Relaxed point defects in MgTeO4 (P2/c)

Each is one defect in a periodic cell, named by the atoms that it adds and removes. Nearby atoms may have rearranged, and its site needn't be the most stable one. Unless it was free, the lattice is the bulk crystal's, which may come from another functional.

O in place of one Mg atom (Mg15O65Te16, charge +1, atomic moments summing to 0.9 μB), loosely relaxed in r2SCAN:
96
Lattice="9.3779 -5.5994 0.0005 -9.3779 -5.5994 -0.0005 0.5466 -5.5994 -10.0605" pbc="T T T"
O -2.851 -9.022 -9.777
O -2.87 -14.574 -9.733
O 1.886 -14.556 -9.744
O 1.836 -8.948 -9.691
O -3.045 -11.893 -9.575
O 1.653 -11.871 -9.586
O 6.361 -11.881 -9.595
O 1.433 -6.338 -9.539
Te -1.918 -7.563 -8.902
Te -1.866 -13.078 -8.783
Te 2.823 -13.079 -8.824
Mg -4.223 -10.354 -8.814
Mg 0.479 -10.376 -8.804
Mg 5.181 -10.355 -8.795
O 0.475 -5.533 -8.81
Te 2.875 -7.562 -8.706
O -0.479 -6.334 -8.073
O -5.403 -11.88 -8.015
O -0.695 -11.87 -8.023
O 4.003 -11.893 -8.035
O -0.93 -14.556 -7.863
O -5.549 -8.975 -7.877
O -0.877 -8.948 -7.918
O 3.809 -9.021 -7.832
O 1.73 -13.425 -7.203
O 1.71 -7.822 -7.182
O 6.36 -7.79 -7.199
O -2.909 -7.739 -7.247
O -3.167 -10.463 -7.092
O 1.507 -10.51 -7.06
O 6.222 -10.525 -7.082
O 1.668 -5.03 -6.914
Mg 0.34 -12.072 -6.293
Te -6.64 -9.28 -6.276
Te -1.984 -9.308 -6.289
Te 7.38 -9.315 -6.305
Mg -4.346 -6.433 -6.302
Mg 5.04 -6.427 -6.275
Te 2.669 -9.36 -6.225
Mg 0.394 -6.417 -6.188
O -5.449 -10.46 -5.502
O -0.806 -10.484 -5.525
O 3.867 -10.526 -5.485
O -0.813 -4.898 -5.523
O -1.017 -7.778 -5.392
O 3.643 -7.815 -5.356
O 8.341 -7.797 -5.372
O -5.698 -7.773 -5.348
O -7.775 -8.956 -4.678
O 1.562 -8.975 -4.67
O 6.264 -8.984 -4.7
O -3.102 -8.95 -4.724
O 1.371 -11.858 -4.553
O -3.31 -6.264 -4.575
O 6.051 -6.265 -4.56
O 1.39 -6.269 -4.499
Mg -4.483 -10.315 -3.775
Mg 0.194 -10.316 -3.769
Mg 4.894 -10.344 -3.774
Te 7.224 -7.459 -3.808
Te -6.832 -7.435 -3.767
Te -2.137 -7.433 -3.783
Mg 0.218 -4.717 -3.78
Te 2.564 -7.459 -3.739
O -0.98 -11.868 -3.05
O -5.658 -6.264 -2.975
O -0.96 -6.258 -2.995
O 3.738 -6.265 -2.988
O -1.192 -8.955 -2.871
O -1.15 -3.375 -2.878
O -5.864 -8.951 -2.826
O 3.524 -8.985 -2.846
O -3.271 -7.77 -2.202
O 1.446 -7.797 -2.176
O 6.146 -7.816 -2.192
O 1.428 -2.181 -2.157
O -3.457 -4.927 -2.064
O 1.222 -10.496 -2.023
O 1.217 -4.887 -2.023
O 5.86 -4.86 -2.046
Mg 0.018 -0.822 -1.364
Te -2.33 -9.275 -1.276
Mg 0.071 -6.473 -1.255
Mg 4.748 -6.428 -1.273
Te -2.257 -3.762 -1.324
Te 2.396 -3.71 -1.26
Te 2.408 -9.314 -1.242
Mg -4.623 -6.432 -1.248
O -1.262 -10.634 -0.639
O -5.812 -4.925 -0.466
O -1.097 -4.911 -0.488
O 3.578 -4.864 -0.456
O -1.3 -2.223 -0.366
O -1.319 -7.828 -0.345
O 3.428 -7.789 -0.349
O 3.319 -2.141 -0.301

O in place of one Mg atom (Mg15O65Te16, charge -1, atomic moments summing to 0.9 μB), loosely relaxed in r2SCAN:
96
Lattice="9.3779 -5.5994 0.0005 -9.3779 -5.5994 -0.0005 0.5466 -5.5994 -10.0605" pbc="T T T"
O 1.903 -14.523 -9.778
O 1.892 -9.059 -9.735
O -2.839 -9.021 -9.721
O 6.546 -9.016 -9.691
O -3.037 -11.911 -9.579
O 1.653 -11.881 -9.587
O 6.331 -11.915 -9.605
O 1.749 -6.382 -9.648
O -0.04 -15.809 -9.507
Te 2.833 -13.081 -8.825
Mg -4.222 -10.369 -8.784
Mg 0.495 -10.359 -8.806
Mg 5.17 -10.386 -8.802
Te -1.891 -7.503 -8.788
Te 2.867 -7.501 -8.808
Te -1.876 -13.064 -8.726
O -5.333 -11.926 -8.015
O -0.691 -11.854 -8.01
O 4.007 -11.897 -8.033
O -0.779 -6.341 -7.986
O -5.562 -8.988 -7.895
O -0.909 -9.042 -7.878
O 3.805 -9.024 -7.876
O -0.933 -14.471 -7.746
O 1.748 -13.391 -7.213
O -3.016 -7.865 -7.2
O 1.731 -7.833 -7.218
O 6.336 -7.785 -7.162
O -3.17 -10.542 -7.054
O 1.503 -10.522 -7.06
O 1.565 -4.929 -7.062
O 6.173 -10.5 -7.05
Mg 0.37 -6.349 -6.401
Mg 0.352 -12.072 -6.286
Te -6.689 -9.347 -6.314
Te -2 -9.347 -6.29
Te 2.676 -9.334 -6.288
Te 7.34 -9.317 -6.251
Mg -4.364 -6.458 -6.297
Mg 5.019 -6.445 -6.261
O -5.474 -10.487 -5.505
O -0.825 -10.512 -5.477
O 3.851 -10.514 -5.5
O -0.85 -4.898 -5.483
O -5.709 -7.81 -5.37
O -1.023 -7.8 -5.386
O 3.651 -7.815 -5.364
O 8.332 -7.786 -5.316
O -7.79 -8.985 -4.687
O -3.102 -8.977 -4.688
O 1.573 -8.999 -4.69
O 6.249 -8.977 -4.654
O -3.322 -6.272 -4.569
O 1.357 -6.297 -4.579
O 1.368 -11.9 -4.538
O 6.065 -6.275 -4.52
Mg 0.212 -10.362 -3.751
Mg -4.498 -10.346 -3.784
Mg 4.878 -10.344 -3.769
Te -6.817 -7.491 -3.79
Te 2.531 -7.468 -3.783
Te -2.122 -7.445 -3.823
Mg 0.22 -4.747 -3.787
Te 7.244 -7.456 -3.743
O -5.658 -6.295 -2.996
O -0.968 -6.279 -2.991
O 3.725 -6.296 -3.008
O -0.958 -11.884 -2.932
O -5.839 -9.006 -2.86
O 3.516 -8.992 -2.861
O -1.195 -8.961 -2.838
O -1.164 -3.388 -2.836
O 1.439 -7.802 -2.197
O 6.133 -7.81 -2.161
O -3.3 -7.747 -2.214
O 1.47 -2.239 -2.184
O 1.253 -4.926 -2.057
O 1.221 -10.492 -2.013
O -3.452 -4.911 -2.041
O 5.904 -4.883 -2.044
Te 2.431 -9.318 -1.251
Te -2.398 -9.196 -1.302
Mg 0.083 -6.461 -1.254
Mg 4.752 -6.47 -1.268
Te 2.44 -3.76 -1.257
Mg -4.649 -6.427 -1.247
Te -2.268 -3.743 -1.248
Mg 0.174 -0.939 -1.236
O -1.168 -10.614 -0.582
O -5.765 -4.908 -0.482
O -1.092 -4.933 -0.481
O 3.615 -4.949 -0.49
O 3.433 -7.796 -0.361
O -1.347 -7.814 -0.335
O 3.454 -2.279 -0.348
O -1.305 -2.241 -0.328

O in place of one Mg atom (Mg15O65Te16, charge -3, atomic moments summing to 0.9 μB), loosely relaxed in r2SCAN:
96
Lattice="9.3779 -5.5994 0.0005 -9.3779 -5.5994 -0.0005 0.5466 -5.5994 -10.0605" pbc="T T T"
O 1.855 -14.504 -9.822
O -2.872 -14.578 -9.736
O 1.66 -11.835 -9.651
O -2.86 -9.002 -9.744
O 1.861 -9.03 -9.735
O 1.729 -6.331 -9.653
O -3.015 -11.872 -9.622
O 6.289 -11.91 -9.621
Te -1.883 -13.078 -8.796
Te 2.804 -13.055 -8.847
Mg -4.226 -10.358 -8.824
Mg 0.482 -10.361 -8.822
Mg 5.151 -10.363 -8.831
Te -1.907 -7.472 -8.819
Te 2.833 -7.473 -8.814
O -5.205 -12.025 -8.09
O 4.009 -11.877 -8.065
O -0.711 -11.871 -8.036
O -5.567 -8.971 -8.004
O -0.775 -6.333 -8.022
O -0.972 -14.539 -7.854
O -0.932 -9.036 -7.908
O 3.782 -9.032 -7.893
O 1.732 -13.258 -7.296
O 1.664 -7.924 -7.265
O -3.028 -7.847 -7.217
O 6.346 -7.784 -7.188
O 2.172 -5.543 -7.18
O 0.986 -4.566 -7.204
O -3.17 -10.527 -7.093
O 1.485 -10.537 -7.075
O 6.142 -10.506 -7.069
Mg 0.321 -6.363 -6.409
Mg 0.355 -12.072 -6.316
Te -6.685 -9.412 -6.337
Te -2.011 -9.329 -6.31
Te 2.66 -9.345 -6.32
Te 7.329 -9.319 -6.306
Mg -4.401 -6.465 -6.298
Mg 5.039 -6.435 -6.273
O -5.377 -10.491 -5.473
O -0.836 -10.507 -5.512
O 3.844 -10.497 -5.507
O -0.931 -4.916 -5.46
O -1.045 -7.793 -5.4
O 3.619 -7.794 -5.412
O 8.327 -7.8 -5.366
O -5.707 -7.743 -5.298
O -3.105 -8.984 -4.705
O 1.556 -8.985 -4.722
O 6.234 -8.969 -4.69
O 1.351 -11.856 -4.559
O -3.333 -6.287 -4.562
O 1.337 -6.271 -4.608
O 1.523 -3.347 -4.581
O 6.069 -6.276 -4.538
Mg 0.197 -10.353 -3.778
Mg 4.863 -10.357 -3.774
Mg -4.491 -10.311 -3.762
Te -6.853 -7.462 -3.783
Te -2.142 -7.466 -3.793
Te 2.519 -7.455 -3.819
Te 7.244 -7.464 -3.773
Mg 0.196 -4.729 -3.789
O -0.956 -11.894 -2.979
O -5.682 -6.269 -2.972
O -0.971 -6.279 -3.004
O 3.706 -6.284 -3.034
O -1.176 -8.971 -2.883
O 3.502 -8.973 -2.895
O -1.184 -3.393 -2.86
O -5.855 -8.978 -2.834
O -3.253 -7.801 -2.202
O 1.424 -7.779 -2.244
O 6.119 -7.805 -2.188
O 1.233 -10.472 -2.063
O -3.46 -4.907 -2.057
O 1.222 -4.902 -2.063
O 5.878 -4.879 -2.057
O 1.444 -2.179 -2.143
Te -2.283 -9.331 -1.255
Te 2.411 -9.298 -1.267
Mg -4.644 -6.465 -1.263
Mg 0.065 -6.455 -1.272
Mg 4.732 -6.432 -1.294
Te -2.287 -3.726 -1.266
Te 2.401 -3.719 -1.268
Mg 0.053 -0.75 -1.172
O -1.173 -10.536 -0.525
O -5.772 -4.891 -0.514
O -1.106 -4.909 -0.498
O 3.575 -4.921 -0.506
O 3.407 -7.767 -0.415
O -1.33 -2.223 -0.352
O -1.336 -7.79 -0.35
O 3.419 -2.259 -0.339

O in place of one Te atom (Mg16O65Te15, charge +2, atomic moments summing to 1.7 μB), loosely relaxed in r2SCAN:
96
Lattice="9.3779 -5.5994 0.0005 -9.3779 -5.5994 -0.0005 0.5466 -5.5994 -10.0605" pbc="T T T"
O -2.804 -14.532 -9.77
O 1.791 -14.469 -9.843
O 1.614 -12.134 -9.683
O 1.827 -8.985 -9.702
O -2.861 -8.941 -9.729
O -2.987 -11.877 -9.619
O 1.64 -6.249 -9.579
O 6.227 -11.849 -9.527
O 2.206 -13.154 -9.196
Mg -4.131 -10.437 -8.877
Mg 5.269 -10.122 -8.865
Mg 0.463 -15.926 -8.764
Te -1.821 -13.055 -8.816
Mg 0.386 -10.213 -8.757
Te -1.898 -7.416 -8.838
Te 2.808 -7.445 -8.801
O -0.612 -11.878 -8.063
O -5.364 -11.868 -8.049
O -0.742 -6.262 -8.013
O -0.911 -14.586 -7.9
O 3.783 -8.988 -7.888
O -0.976 -8.935 -7.86
O -4.83 -7.849 -7.94
O -5.373 -9.007 -7.827
O 1.686 -7.809 -7.234
O 6.409 -7.78 -7.247
O -3.034 -7.729 -7.161
O 1.531 -10.529 -7.131
O 6.139 -10.487 -7.075
O -3.221 -10.446 -7.081
O 1.546 -4.962 -7.082
O 1.646 -13.509 -6.973
Mg 0.414 -12.097 -6.288
Te 2.659 -9.318 -6.312
Te 7.35 -9.306 -6.292
Mg 0.329 -6.439 -6.298
Mg 4.996 -6.424 -6.296
Te -1.996 -9.354 -6.246
Te -6.863 -9.295 -6.139
Mg -4.37 -6.432 -6.149
O 3.834 -10.525 -5.558
O -5.566 -10.461 -5.508
O -0.801 -10.529 -5.529
O -0.835 -4.886 -5.531
O -1.048 -13.391 -5.379
O -1.082 -7.788 -5.413
O 3.646 -7.791 -5.42
O -5.727 -7.811 -5.248
O -3.119 -8.983 -4.691
O 6.246 -8.96 -4.705
O 1.538 -8.948 -4.744
O 1.346 -6.257 -4.565
O 6.056 -6.244 -4.579
O 1.371 -11.869 -4.503
O -3.321 -6.255 -4.525
O 1.552 -3.417 -4.493
Mg -4.51 -10.313 -3.776
Mg 0.213 -10.349 -3.781
Mg 4.889 -10.319 -3.784
Te -2.155 -7.455 -3.78
Te 2.558 -7.429 -3.837
Te 7.233 -7.431 -3.794
Mg 0.169 -4.722 -3.751
Te -6.837 -7.433 -3.691
O -0.976 -11.856 -2.989
O 3.486 -9.024 -3.008
O -0.981 -6.258 -3.041
O 3.734 -6.265 -3.03
O -1.142 -8.954 -2.878
O -5.654 -6.24 -2.943
O -1.176 -3.362 -2.856
O -5.846 -8.962 -2.769
O -3.228 -7.796 -2.192
O 6.131 -7.777 -2.192
O 1.512 -7.747 -2.185
O 1.44 -2.187 -2.106
O 1.224 -10.469 -2.024
O -3.469 -4.884 -2.031
O 1.215 -4.925 -1.983
O 5.928 -4.876 -2.041
Te 2.474 -9.303 -1.371
Mg -0.021 -6.443 -1.36
Te -2.244 -9.311 -1.282
Mg -4.594 -6.472 -1.27
Mg 4.782 -6.39 -1.292
Te -2.281 -3.7 -1.284
Mg 0.063 -0.829 -1.252
Te 2.398 -3.734 -1.221
O 3.584 -7.903 -0.597
O -1.097 -10.492 -0.462
O -5.781 -4.865 -0.484
O -1.102 -4.873 -0.468
O -1.279 -7.788 -0.366
O 3.541 -4.946 -0.396
O -1.329 -2.169 -0.332
O 3.39 -2.222 -0.297

O in place of one Te atom (Mg16O65Te15, charge -2), loosely relaxed in r2SCAN:
96
Lattice="9.3779 -5.5994 0.0005 -9.3779 -5.5994 -0.0005 0.5466 -5.5994 -10.0605" pbc="T T T"
O 1.697 -14.64 -9.862
O -2.847 -14.567 -9.746
O -2.805 -9.003 -9.717
O 1.846 -8.985 -9.723
O -3.036 -11.871 -9.577
O 6.255 -11.904 -9.552
O 1.626 -6.312 -9.594
O 1.925 -11.72 -9.487
Mg 5.189 -10.257 -8.86
Mg 0.565 -15.861 -8.832
Te -1.864 -13.056 -8.804
O 2.816 -12.47 -8.807
Mg -4.31 -10.262 -8.787
Mg 0.447 -10.258 -8.757
Te -1.882 -7.457 -8.813
Te 2.816 -7.463 -8.809
O -0.622 -11.904 -8.065
O 3.701 -11.716 -8.128
O -5.371 -11.911 -8.027
O -0.709 -6.273 -8.042
O -0.939 -14.604 -7.899
O -0.896 -8.969 -7.871
O 3.789 -8.985 -7.896
O -5.444 -9.04 -7.76
O -2.972 -7.805 -7.212
O 1.697 -7.824 -7.233
O 6.393 -7.805 -7.213
O -3.131 -10.544 -7.084
O 1.495 -10.502 -7.076
O 6.149 -10.521 -7.092
O 1.521 -4.976 -7.091
O 1.589 -13.508 -7.025
Te -6.666 -9.296 -6.427
Mg 0.404 -12.112 -6.294
Te -2.003 -9.342 -6.28
Te 2.681 -9.318 -6.297
Te 7.345 -9.34 -6.297
Mg -4.401 -6.54 -6.3
Mg 0.368 -6.425 -6.315
Mg 4.976 -6.393 -6.274
O 3.858 -10.539 -5.565
O -5.569 -10.511 -5.473
O -0.81 -10.518 -5.513
O -0.85 -4.92 -5.518
O -1.038 -7.81 -5.373
O 3.641 -7.823 -5.395
O 8.324 -7.824 -5.373
O -5.691 -7.795 -5.335
O -3.114 -8.997 -4.694
O 1.55 -9.006 -4.746
O 6.247 -9.012 -4.698
O -3.319 -6.289 -4.571
O 1.357 -6.334 -4.56
O 6.052 -6.301 -4.555
O 1.616 -3.429 -4.626
O 1.369 -11.897 -4.539
Mg -4.542 -10.362 -3.78
Mg 0.251 -10.361 -3.777
Mg 4.831 -10.367 -3.77
Te -6.832 -7.512 -3.806
Te -2.146 -7.468 -3.779
Te 2.541 -7.511 -3.755
Te 7.233 -7.483 -3.782
Mg 0.256 -4.768 -3.786
O -0.965 -11.901 -3.004
O -5.648 -6.335 -2.999
O -0.972 -6.289 -2.986
O 3.72 -6.299 -3.019
O -1.177 -8.997 -2.862
O 3.468 -9.029 -2.935
O -1.162 -3.411 -2.856
O -5.84 -9.006 -2.813
O -3.252 -7.81 -2.185
O 1.4 -7.797 -2.227
O 6.145 -7.825 -2.185
O 1.446 -2.226 -2.164
O 1.278 -10.514 -2.087
O -3.441 -4.919 -2.038
O 1.227 -4.94 -1.991
O 5.897 -4.919 -2.041
Te -2.287 -9.342 -1.277
Mg 0.112 -6.544 -1.255
Mg 4.682 -6.515 -1.263
Te -2.257 -3.745 -1.254
Te 2.407 -3.722 -1.261
Mg 0.111 -0.795 -1.285
Mg -4.659 -6.426 -1.243
Te 2.375 -9.299 -1.132
O -1.159 -10.545 -0.474
O 3.497 -7.91 -0.541
O -5.812 -4.978 -0.468
O -1.06 -4.923 -0.463
O 3.593 -4.904 -0.48
O -1.321 -7.805 -0.346
O -1.306 -2.204 -0.344
O 3.388 -2.225 -0.325

O in place of one Te atom (Mg16O65Te15, charge +1, atomic moments summing to 2.6 μB), loosely relaxed in r2SCAN:
96
Lattice="9.3779 -5.5994 0.0005 -9.3779 -5.5994 -0.0005 0.5466 -5.5994 -10.0605" pbc="T T T"
O 1.665 -14.455 -9.893
O -2.807 -14.535 -9.757
O 1.552 -12.128 -9.719
O -2.836 -8.967 -9.705
O 1.839 -8.979 -9.704
O -2.993 -11.881 -9.606
O 1.64 -6.255 -9.57
O 6.225 -11.87 -9.501
O 2.025 -13.188 -9.184
Mg -4.119 -10.422 -8.858
Mg 5.286 -10.138 -8.861
Mg 0.45 -15.948 -8.765
Te -1.822 -13.051 -8.806
Mg 0.407 -10.237 -8.766
Te -1.906 -7.439 -8.791
Te 2.82 -7.44 -8.794
O 4.16 -13.398 -8.225
O -0.611 -11.881 -8.054
O -5.356 -11.869 -8.034
O -0.723 -6.267 -8.013
O -0.906 -14.586 -7.898
O -5.462 -9.018 -7.909
O -0.913 -8.952 -7.869
O 3.805 -8.993 -7.896
O -2.976 -7.784 -7.165
O 1.71 -7.81 -7.225
O 6.413 -7.786 -7.235
O -3.177 -10.49 -7.075
O 1.556 -10.535 -7.135
O 6.168 -10.495 -7.075
O 1.528 -4.961 -7.076
O 1.625 -13.493 -6.922
Mg 0.407 -12.073 -6.27
Te -1.988 -9.329 -6.277
Te 2.688 -9.327 -6.318
Te 7.36 -9.301 -6.286
Mg 0.329 -6.449 -6.292
Mg 5.015 -6.411 -6.291
Mg -4.298 -6.477 -6.172
Te -6.875 -9.295 -6.143
O 3.869 -10.545 -5.578
O -0.794 -10.504 -5.522
O -5.562 -10.45 -5.523
O -0.826 -4.88 -5.521
O -1.043 -13.385 -5.368
O -1.032 -7.802 -5.366
O 3.665 -7.797 -5.414
O -5.714 -7.812 -5.261
O -3.105 -8.978 -4.694
O 1.578 -8.969 -4.748
O 6.258 -8.964 -4.698
O 1.364 -6.257 -4.579
O 6.06 -6.249 -4.566
O 1.384 -11.862 -4.489
O -3.304 -6.26 -4.526
O 1.565 -3.421 -4.48
Mg -4.501 -10.313 -3.776
Mg 0.232 -10.328 -3.77
Mg 4.906 -10.326 -3.788
Te -2.138 -7.468 -3.782
Te 2.566 -7.433 -3.826
Te 7.239 -7.428 -3.778
Te -6.817 -7.432 -3.696
Mg 0.18 -4.727 -3.748
O -0.961 -11.851 -2.986
O 3.523 -9.01 -2.988
O -0.982 -6.253 -3.043
O 3.739 -6.255 -3.037
O -5.632 -6.239 -2.951
O -1.142 -8.963 -2.861
O -5.832 -8.955 -2.771
O -1.172 -3.356 -2.845
O 1.471 -7.774 -2.254
O -3.229 -7.793 -2.192
O 6.138 -7.772 -2.183
O 1.453 -2.176 -2.108
O 1.264 -10.441 -2.008
O -3.461 -4.873 -2.024
O 1.225 -4.916 -1.985
O 5.917 -4.884 -2.026
Mg -0.014 -6.456 -1.39
Te -2.256 -9.31 -1.28
Te 2.52 -9.259 -1.329
Mg -4.602 -6.441 -1.257
Mg 4.744 -6.416 -1.263
Te -2.279 -3.69 -1.257
Te 2.408 -3.726 -1.224
Mg 0.077 -0.809 -1.247
O 3.493 -7.825 -0.591
O -1.106 -10.492 -0.464
O -1.088 -4.876 -0.477
O -1.303 -7.78 -0.366
O -5.803 -4.9 -0.449
O 3.554 -4.919 -0.391
O -1.334 -2.161 -0.319
O 3.391 -2.207 -0.299

O in place of one Te atom (Mg16O65Te15, charge -1, atomic moments summing to 0.8 μB), loosely relaxed in r2SCAN:
96
Lattice="9.3779 -5.5994 0.0005 -9.3779 -5.5994 -0.0005 0.5466 -5.5994 -10.0605" pbc="T T T"
O 1.835 -14.716 -9.751
O -2.824 -14.566 -9.756
O -2.816 -9.009 -9.719
O 1.847 -8.992 -9.728
O -3.013 -11.885 -9.589
O 6.248 -11.894 -9.553
O 1.622 -6.327 -9.587
O 1.94 -11.727 -9.475
Mg 5.208 -10.231 -8.867
Mg 0.527 -15.927 -8.803
Te -1.838 -13.066 -8.807
O 2.825 -12.451 -8.816
Mg -4.266 -10.333 -8.821
Mg 0.428 -10.233 -8.751
Te -1.906 -7.463 -8.811
Te 2.815 -7.476 -8.808
O -0.615 -11.894 -8.067
O 3.7 -11.727 -8.144
O -5.367 -11.926 -8.035
O -0.73 -6.284 -8.032
O -0.928 -14.61 -7.901
O -5.571 -9.123 -7.858
O -0.92 -8.967 -7.865
O 3.787 -8.991 -7.89
O -3.017 -7.815 -7.216
O 1.693 -7.833 -7.229
O 6.403 -7.799 -7.222
O -3.174 -10.525 -7.083
O 1.496 -10.509 -7.076
O 6.146 -10.514 -7.091
O 1.486 -5 -7.067
O 1.553 -13.511 -7.031
Te -6.762 -9.293 -6.387
Mg 0.391 -12.105 -6.287
Te -2.021 -9.34 -6.28
Te 2.675 -9.321 -6.293
Te 7.347 -9.336 -6.302
Mg -4.378 -6.504 -6.27
Mg 0.337 -6.451 -6.3
Mg 4.978 -6.411 -6.283
O 3.856 -10.534 -5.556
O -5.564 -10.467 -5.522
O -0.825 -10.515 -5.516
O -0.857 -4.917 -5.514
O -5.711 -7.796 -5.372
O -1.056 -7.808 -5.379
O 3.63 -7.815 -5.385
O 8.32 -7.819 -5.367
O -3.123 -8.991 -4.691
O 1.55 -9 -4.73
O 6.249 -8.998 -4.702
O -3.319 -6.284 -4.563
O 1.348 -6.327 -4.55
O 6.048 -6.289 -4.562
O 1.608 -3.437 -4.614
O 1.369 -11.889 -4.528
Mg -4.533 -10.353 -3.789
Mg 0.242 -10.355 -3.772
Mg 4.855 -10.357 -3.774
Te -6.821 -7.501 -3.807
Te -2.146 -7.466 -3.778
Te 7.23 -7.467 -3.776
Mg 0.231 -4.759 -3.781
Te 2.53 -7.503 -3.747
O -0.964 -11.888 -2.998
O -5.638 -6.325 -3.007
O -0.971 -6.285 -2.996
O 3.718 -6.288 -3.031
O -1.167 -8.992 -2.87
O 3.48 -9.033 -2.93
O -1.161 -3.398 -2.856
O -5.838 -8.997 -2.826
O -3.237 -7.808 -2.18
O 1.419 -7.795 -2.181
O 6.139 -7.818 -2.188
O 1.456 -2.215 -2.17
O 1.271 -10.475 -2.043
O -3.434 -4.918 -2.043
O 1.23 -4.935 -1.998
O 5.911 -4.914 -2.043
Te -2.269 -9.34 -1.281
Mg -4.629 -6.452 -1.259
Mg 0.085 -6.504 -1.287
Mg 4.697 -6.499 -1.273
Te -2.26 -3.735 -1.259
Te 2.412 -3.72 -1.265
Mg 0.108 -0.811 -1.278
Te 2.452 -9.298 -1.164
O -1.119 -10.526 -0.476
O 3.535 -7.913 -0.521
O -5.776 -4.995 -0.494
O -1.06 -4.912 -0.466
O 3.591 -4.909 -0.48
O -1.276 -7.815 -0.343
O -1.318 -2.2 -0.336
O 3.392 -2.233 -0.327

O in place of one Te atom (Mg16O65Te15, charge -3, atomic moments summing to 0.9 μB), loosely relaxed in r2SCAN:
96
Lattice="9.3779 -5.5994 0.0005 -9.3779 -5.5994 -0.0005 0.5466 -5.5994 -10.0605" pbc="T T T"
O 1.701 -14.621 -9.877
O -2.856 -14.576 -9.746
O -2.791 -9.016 -9.714
O 1.848 -8.97 -9.72
O -3.041 -11.875 -9.578
O 6.276 -11.909 -9.569
O 1.622 -6.303 -9.593
O 1.904 -11.656 -9.514
Mg 5.162 -10.296 -8.854
Mg 0.583 -15.838 -8.831
Te -1.873 -13.058 -8.802
O 2.818 -12.414 -8.81
Mg 0.472 -10.295 -8.763
Mg -4.328 -10.24 -8.786
Te -1.874 -7.461 -8.816
Te 2.817 -7.448 -8.809
O 3.729 -11.656 -8.104
O -5.366 -11.904 -8.026
O -0.643 -11.909 -8.05
O -0.705 -6.277 -8.041
O -0.956 -14.616 -7.904
O -0.888 -8.977 -7.872
O 3.786 -8.97 -7.898
O -5.447 -9.022 -7.742
O -2.966 -7.807 -7.216
O 1.694 -7.823 -7.241
O 6.387 -7.808 -7.208
O -3.133 -10.544 -7.085
O 1.472 -10.492 -7.058
O 6.149 -10.525 -7.091
O 1.537 -5.008 -7.104
O 1.52 -13.559 -6.962
Te -6.694 -9.285 -6.427
Mg 0.415 -12.128 -6.289
Te -2 -9.344 -6.283
Te 2.677 -9.325 -6.305
Te 7.341 -9.347 -6.293
Mg -4.456 -6.552 -6.346
Mg 0.377 -6.427 -6.318
Mg 4.963 -6.379 -6.271
O 3.856 -10.533 -5.566
O -5.581 -10.501 -5.473
O -0.819 -10.522 -5.503
O -0.846 -4.92 -5.516
O -1.038 -7.809 -5.373
O 3.635 -7.815 -5.415
O 8.318 -7.825 -5.37
O -5.7 -7.793 -5.321
O 1.539 -8.993 -4.764
O -3.111 -8.996 -4.695
O 6.245 -9.016 -4.695
O -3.322 -6.294 -4.584
O 1.357 -6.34 -4.562
O 6.051 -6.301 -4.555
O 1.62 -3.45 -4.562
O 1.364 -11.897 -4.526
Mg -4.556 -10.352 -3.783
Mg 0.265 -10.351 -3.775
Mg 4.824 -10.376 -3.781
Te -6.838 -7.519 -3.8
Te -2.147 -7.462 -3.778
Te 2.548 -7.519 -3.761
Te 7.233 -7.484 -3.78
Mg 0.263 -4.778 -3.776
O -0.963 -11.901 -3.003
O 3.467 -9.049 -2.994
O -5.648 -6.339 -2.998
O -0.97 -6.294 -2.974
O 3.724 -6.299 -3.032
O -1.179 -8.996 -2.862
O -1.159 -3.415 -2.859
O -5.829 -8.991 -2.794
O -3.255 -7.81 -2.184
O 1.409 -7.795 -2.24
O 6.15 -7.826 -2.187
O 1.29 -10.502 -2.085
O 5.907 -4.923 -2.054
O 1.453 -2.216 -2.144
O -3.445 -4.92 -2.041
O 1.23 -4.933 -1.991
Te -2.29 -9.343 -1.275
Mg 4.673 -6.529 -1.269
Te -2.254 -3.75 -1.259
Te 2.412 -3.726 -1.253
Mg 0.124 -0.78 -1.287
Mg 0.167 -6.555 -1.21
Mg -4.668 -6.427 -1.241
Te 2.403 -9.286 -1.13
O 3.565 -7.957 -0.598
O -1.159 -10.543 -0.473
O -5.828 -5.008 -0.454
O -1.061 -4.926 -0.464
O 3.616 -4.893 -0.5
O -1.327 -7.807 -0.341
O -1.3 -2.208 -0.349
O 3.391 -2.223 -0.318
